Relaxed structures: P6/mmm TaB2(0001) on R-3m Sr2NI(0001)

7 cells of TaB2(0001) on 4 of Sr2NI(0001), with [1-540] along [1-210]; the film is strained by −1.8% and −1.8% in the plane and +1.8% along its normal. The learned potential PET-MAD placed the film on the substrate, for up to three pairs of terminations. DFT then relaxed up to 6 Å on each side of the interface, with the rest of the substrate held and the rest of the film rigid, and the same atoms of each slab alone.

The interface (56 B, 12 I, 12 N, 24 Sr and 28 Ta atoms), relaxed in r2SCAN+rVV10:
132
Lattice="-8.0054 0 0 4.0027 -6.9329 0 0 0 51.2" pbc="T T F"
I 1.967 -5.795 6.837
I -0.034 -2.328 6.837
Sr 1.942 -3.501 9.196
Sr -0.059 -0.034 9.196
Sr 0.043 -6.909 9.267
Sr -1.958 -3.442 9.267
N -3.986 -4.611 10.536
N -5.987 -1.145 10.536
N -0.02 -4.63 10.579
N -2.022 -1.164 10.579
Sr -2.015 -5.787 11.851
Sr 2.015 -5.77 11.877
Sr -4.016 -2.32 11.851
Sr 0.013 -2.304 11.877
I -2.001 -3.466 14.39
I 2.001 -3.466 14.39
I -4.003 0 14.39
I 0 0 14.39
Sr -4.003 -4.622 16.932
Sr 0 -4.622 16.932
Sr -6.004 -1.155 16.932
Sr -2.001 -1.155 16.932
N -2.001 -5.777 18.246
N 2.001 -5.777 18.246
N -4.003 -2.311 18.246
N 0 -2.311 18.246
Sr -2.001 -3.466 19.561
Sr 2.001 -3.466 19.561
Sr -4.003 0 19.561
Sr 0 0 19.561
I -4.003 -4.622 22.102
I 0 -4.622 22.102
I -6.004 -1.155 22.102
I -2.001 -1.155 22.102
Sr -2.001 -5.779 24.668
Sr 2.002 -5.772 24.66
Sr -4.005 -2.298 24.665
Sr -0.009 -2.305 24.662
N -3.991 -6.917 25.993
N -5.99 -3.453 25.966
N -2.018 -3.463 25.962
N -4.028 -0.011 25.992
Sr -4.009 -4.614 27.285
Sr 0.017 -4.614 27.28
Sr -6.038 -1.175 27.33
Sr -1.99 -1.123 27.314
I 2.005 -5.702 29.676
I -0.141 -2.42 29.684
Ta 2.124 -5.042 32.593
Ta -0.158 -3.026 32.597
Ta -0.739 -6.013 32.672
Ta -3.019 -4.033 32.665
Ta -5.298 -2.054 32.672
Ta -2.452 -1.058 32.682
Ta -7.589 -0.075 32.683
B 2.696 -6.667 34.212
B 0.988 -6.337 34.211
B -2.445 -5.677 34.214
B -4.167 -5.356 34.202
B 0.416 -4.684 34.191
B -1.294 -4.356 34.203
B -4.744 -3.71 34.203
B 1.551 -3.383 34.19
B -1.872 -2.71 34.203
B -3.593 -2.389 34.216
B 0.979 -1.73 34.211
B -0.729 -1.399 34.212
B -4.162 -0.726 34.215
B -5.88 -0.407 34.215
Ta -0.73 -6.015 35.899
Ta 2.126 -5.021 35.908
Ta -3.019 -4.033 35.9
Ta -0.159 -3.045 35.907
Ta -5.308 -2.051 35.898
Ta -2.446 -1.065 35.899
Ta -7.595 -0.068 35.899
B 2.699 -6.674 37.571
B 0.984 -6.344 37.571
B -2.447 -5.684 37.571
B -4.163 -5.354 37.571
B 0.412 -4.693 37.571
B -1.303 -4.363 37.571
B -4.734 -3.703 37.571
B 1.556 -3.373 37.571
B -1.875 -2.712 37.571
B -3.591 -2.382 37.571
B 0.984 -1.722 37.571
B -0.732 -1.392 37.571
B -4.163 -0.732 37.571
B -5.878 -0.402 37.571
Ta -0.732 -6.014 39.256
Ta 2.127 -5.024 39.256
Ta -3.019 -4.033 39.256
Ta -0.16 -3.043 39.256
Ta -5.306 -2.052 39.256
Ta -2.447 -1.062 39.256
Ta -7.593 -0.071 39.256
B 2.698 -6.675 40.931
B 0.984 -6.344 40.931
B -2.448 -5.684 40.931
B -4.163 -5.354 40.931
B 0.411 -4.694 40.931
B -1.304 -4.363 40.931
B -4.735 -3.703 40.931
B 1.555 -3.373 40.931
B -1.876 -2.713 40.931
B -3.591 -2.383 40.931
B 0.983 -1.722 40.931
B -0.732 -1.392 40.931
B -4.163 -0.732 40.931
B -5.878 -0.402 40.931
Ta -0.731 -6.016 42.605
Ta 2.128 -5.026 42.605
Ta -3.018 -4.036 42.605
Ta -0.159 -3.045 42.605
Ta -5.306 -2.055 42.605
Ta -2.447 -1.064 42.605
Ta -7.593 -0.074 42.605
B 2.702 -6.677 44.264
B 0.986 -6.346 44.263
B -2.445 -5.687 44.264
B -4.16 -5.355 44.263
B 0.414 -4.697 44.264
B -1.301 -4.365 44.263
B -4.732 -3.706 44.264
B 1.558 -3.374 44.263
B -1.873 -2.716 44.264
B -3.588 -2.384 44.263
B 0.986 -1.725 44.264
B -0.729 -1.394 44.263
B -4.16 -0.735 44.264
B -5.875 -0.403 44.263

The strained slab of P6/mmm TaB2(0001) alone (56 B and 28 Ta atoms), relaxed in r2SCAN+rVV10:
84
Lattice="-8.0054 0 0 4.0027 -6.9329 0 0 0 25.6" pbc="T T F"
Ta -0.737 -6.007 7.005
Ta 2.122 -5.017 7.005
Ta -3.024 -4.027 7.005
Ta -0.165 -3.036 7.005
Ta -5.311 -2.046 7.005
Ta -2.452 -1.055 7.005
Ta -7.599 -0.065 7.005
B 2.692 -6.664 8.551
B 0.981 -6.341 8.552
B -2.454 -5.674 8.551
B -4.165 -5.35 8.552
B 0.405 -4.684 8.551
B -1.306 -4.36 8.552
B -4.742 -3.693 8.551
B 1.553 -3.369 8.552
B -1.883 -2.703 8.551
B -3.594 -2.379 8.552
B 0.977 -1.712 8.551
B -0.735 -1.389 8.552
B -4.17 -0.722 8.551
B -5.881 -0.398 8.552
Ta -0.737 -6.007 10.238
Ta 2.122 -5.017 10.238
Ta -3.024 -4.027 10.238
Ta -0.165 -3.036 10.238
Ta -5.311 -2.046 10.238
Ta -2.452 -1.055 10.238
Ta -7.599 -0.065 10.239
B 2.694 -6.668 11.913
B 0.979 -6.338 11.913
B -2.452 -5.677 11.913
B -4.168 -5.347 11.913
B 0.407 -4.687 11.913
B -1.309 -4.357 11.913
B -4.739 -3.696 11.913
B 1.55 -3.366 11.913
B -1.88 -2.706 11.913
B -3.596 -2.376 11.913
B 0.979 -1.716 11.913
B -0.737 -1.385 11.913
B -4.168 -0.725 11.913
B -5.883 -0.395 11.913
Ta -0.737 -6.007 13.598
Ta 2.122 -5.017 13.598
Ta -3.024 -4.027 13.598
Ta -0.165 -3.036 13.598
Ta -5.311 -2.046 13.598
Ta -2.452 -1.055 13.598
Ta -7.599 -0.065 13.598
B 2.693 -6.668 15.273
B 0.978 -6.338 15.273
B -2.453 -5.677 15.273
B -4.168 -5.347 15.273
B 0.406 -4.687 15.273
B -1.309 -4.357 15.273
B -4.74 -3.697 15.273
B 1.55 -3.366 15.273
B -1.881 -2.706 15.273
B -3.596 -2.376 15.273
B 0.978 -1.716 15.273
B -0.737 -1.386 15.273
B -4.169 -0.725 15.273
B -5.883 -0.395 15.273
Ta -0.736 -6.01 16.947
Ta 2.123 -5.019 16.947
Ta -3.023 -4.029 16.947
Ta -0.164 -3.039 16.947
Ta -5.311 -2.048 16.947
Ta -2.452 -1.058 16.947
Ta -7.598 -0.067 16.947
B 2.696 -6.671 18.606
B 0.981 -6.339 18.605
B -2.45 -5.68 18.606
B -4.165 -5.349 18.605
B 0.409 -4.69 18.606
B -1.306 -4.358 18.605
B -4.737 -3.7 18.606
B 1.553 -3.368 18.605
B -1.878 -2.709 18.606
B -3.593 -2.378 18.605
B 0.981 -1.719 18.606
B -0.734 -1.387 18.605
B -4.165 -0.728 18.606
B -5.88 -0.397 18.605

The interface (56 B, 12 I, 12 N, 24 Sr and 28 Ta atoms), relaxed in r2SCAN+rVV10:
132
Lattice="-8.0054 0 0 4.0027 -6.9329 0 0 0 51.2" pbc="T T F"
I 1.967 -5.795 6.621
I -0.034 -2.328 6.621
Sr 1.942 -3.501 8.98
Sr -0.059 -0.034 8.98
Sr 0.043 -6.909 9.051
Sr -1.958 -3.442 9.051
N -3.986 -4.611 10.32
N -5.987 -1.145 10.32
N -0.02 -4.63 10.363
N -2.022 -1.164 10.363
Sr -2.015 -5.787 11.634
Sr -4.016 -2.32 11.634
Sr 2.015 -5.77 11.66
Sr 0.013 -2.304 11.66
I -2.001 -3.466 14.174
I 2.001 -3.466 14.174
I -4.003 0 14.174
I 0 0 14.174
Sr -4.003 -4.622 16.715
Sr 0 -4.622 16.715
Sr -6.004 -1.155 16.715
Sr -2.001 -1.155 16.715
N -2.001 -5.777 18.03
N 2.001 -5.777 18.03
N -4.003 -2.311 18.03
N 0 -2.311 18.03
Sr -2.001 -3.466 19.344
Sr 2.001 -3.466 19.344
Sr -4.003 0 19.344
Sr 0 0 19.344
I -4.003 -4.622 21.886
I 0 -4.622 21.886
I -6.004 -1.155 21.886
I -2.001 -1.155 21.886
Sr -1.983 -5.769 24.449
Sr 1.997 -5.78 24.429
Sr -3.986 -2.299 24.449
Sr -0.01 -2.316 24.425
N -3.98 -6.922 25.721
N -5.982 -3.455 25.719
N -2.01 -3.472 25.747
N -4.015 -0.009 25.759
Sr -4.027 -4.64 27.041
Sr -6.054 -1.189 27.044
Sr 0.064 -4.596 27.105
Sr -1.942 -1.118 27.109
I 2.07 -5.739 29.447
I 0.006 -2.321 29.45
B 3.442 -6.599 32.939
B 1.724 -6.275 32.944
B -1.707 -5.607 32.924
B -3.419 -5.284 32.927
B 1.152 -4.617 32.938
B -0.562 -4.294 32.932
B -3.993 -3.626 32.925
B -5.707 -3.302 32.929
B -1.136 -2.638 32.94
B -2.849 -2.314 32.927
B -6.278 -1.645 32.933
B 0.011 -1.32 32.942
B -3.422 -0.656 32.931
B -5.136 -0.333 32.925
Ta -2.848 -6.932 34.609
Ta 0.01 -5.941 34.606
Ta -5.137 -4.952 34.6
Ta -2.277 -3.96 34.609
Ta 0.581 -2.969 34.6
Ta -4.564 -1.98 34.609
Ta -1.706 -0.989 34.605
B 3.44 -6.595 36.243
B 1.727 -6.277 36.243
B -1.706 -5.605 36.244
B -3.42 -5.287 36.243
B 1.153 -4.614 36.242
B -0.56 -4.296 36.243
B -3.994 -3.625 36.243
B -5.708 -3.307 36.242
B -1.134 -2.634 36.244
B -2.848 -2.316 36.244
B -6.281 -1.644 36.243
B 0.011 -1.325 36.243
B -3.421 -0.653 36.244
B -5.135 -0.335 36.244
Ta -2.849 -6.932 37.921
Ta 0.01 -5.941 37.921
Ta -5.136 -4.951 37.921
Ta -2.277 -3.96 37.921
Ta 0.582 -2.97 37.921
Ta -4.564 -1.98 37.921
Ta -1.705 -0.989 37.921
B 3.441 -6.601 39.606
B 1.726 -6.271 39.606
B -1.705 -5.611 39.606
B -3.421 -5.281 39.606
B 1.154 -4.621 39.606
B -0.561 -4.291 39.606
B -3.992 -3.63 39.606
B -5.708 -3.3 39.606
B -1.133 -2.64 39.606
B -2.849 -2.31 39.606
B -6.28 -1.649 39.606
B 0.01 -1.319 39.606
B -3.421 -0.659 39.606
B -5.136 -0.329 39.606
Ta 0.011 -5.943 41.304
Ta -5.136 -4.952 41.304
Ta -2.276 -3.962 41.304
Ta 0.583 -2.972 41.304
Ta -4.564 -1.981 41.304
Ta -1.705 -0.991 41.304
Ta -6.851 0 41.304
B 3.44 -6.602 42.961
B 1.725 -6.273 42.96
B -1.707 -5.612 42.961
B -3.421 -5.282 42.96
B 1.153 -4.621 42.961
B -0.562 -4.292 42.96
B -3.994 -3.631 42.961
B -5.709 -3.302 42.96
B -1.135 -2.64 42.961
B -2.849 -2.311 42.96
B -6.281 -1.65 42.961
B 0.01 -1.321 42.96
B -3.422 -0.659 42.961
B -5.137 -0.33 42.96
Ta 0.01 -5.943 44.524
Ta -5.137 -4.952 44.524
Ta -2.278 -3.962 44.524
Ta 0.581 -2.971 44.524
Ta -4.565 -1.981 44.524
Ta -1.706 -0.991 44.524
Ta -6.852 0 44.524

The strained slab of P6/mmm TaB2(0001) alone (56 B and 28 Ta atoms), relaxed in r2SCAN+rVV10:
84
Lattice="-8.0054 0 0 4.0027 -6.9329 0 0 0 25.6" pbc="T T F"
B 3.451 -6.599 7.015
B 1.737 -6.275 7.015
B -1.695 -5.608 7.015
B -3.41 -5.285 7.015
B 1.164 -4.618 7.015
B -0.55 -4.294 7.015
B -3.982 -3.628 7.015
B -5.697 -3.304 7.014
B -1.124 -2.637 7.015
B -2.838 -2.313 7.015
B -6.27 -1.647 7.015
B 0.022 -1.323 7.015
B -3.411 -0.656 7.015
B -5.125 -0.333 7.015
Ta -2.838 -6.932 8.686
Ta 0.021 -5.942 8.686
Ta -5.126 -4.951 8.686
Ta -2.267 -3.961 8.686
Ta 0.593 -2.971 8.686
Ta -4.554 -1.98 8.686
Ta -1.695 -0.99 8.686
B 3.451 -6.596 10.323
B 1.737 -6.278 10.323
B -1.696 -5.606 10.323
B -3.409 -5.287 10.323
B 1.163 -4.615 10.323
B -0.55 -4.297 10.323
B -3.983 -3.625 10.323
B -5.697 -3.307 10.323
B -1.124 -2.634 10.323
B -2.838 -2.316 10.323
B -6.27 -1.644 10.323
B 0.021 -1.326 10.323
B -3.411 -0.654 10.323
B -5.125 -0.335 10.323
Ta -2.838 -6.932 12.002
Ta 0.021 -5.942 12.002
Ta -5.126 -4.951 12.002
Ta -2.267 -3.961 12.002
Ta 0.592 -2.97 12.002
Ta -4.554 -1.98 12.002
Ta -1.695 -0.99 12.002
B 3.451 -6.602 13.686
B 1.736 -6.272 13.686
B -1.695 -5.612 13.686
B -3.41 -5.282 13.686
B 1.164 -4.621 13.686
B -0.551 -4.291 13.686
B -3.982 -3.631 13.686
B -5.697 -3.301 13.686
B -1.123 -2.64 13.686
B -2.839 -2.31 13.686
B -6.269 -1.65 13.686
B 0.021 -1.32 13.686
B -3.41 -0.66 13.686
B -5.126 -0.329 13.686
Ta 0.021 -5.944 15.385
Ta -5.125 -4.953 15.385
Ta -2.266 -3.963 15.385
Ta 0.593 -2.972 15.385
Ta -4.554 -1.982 15.385
Ta -1.694 -0.991 15.385
Ta -6.841 -0.001 15.385
B 3.45 -6.603 17.041
B 1.735 -6.274 17.041
B -1.696 -5.612 17.041
B -3.411 -5.283 17.041
B 1.163 -4.622 17.041
B -0.552 -4.293 17.041
B -3.984 -3.631 17.041
B -5.698 -3.302 17.041
B -1.124 -2.641 17.041
B -2.839 -2.312 17.041
B -6.271 -1.65 17.041
B 0.02 -1.321 17.041
B -3.412 -0.66 17.041
B -5.127 -0.331 17.041
Ta 0.02 -5.943 18.605
Ta -5.127 -4.953 18.605
Ta -2.268 -3.962 18.605
Ta 0.592 -2.972 18.605
Ta -4.555 -1.982 18.605
Ta -1.696 -0.991 18.605
Ta -6.842 -0.001 18.605
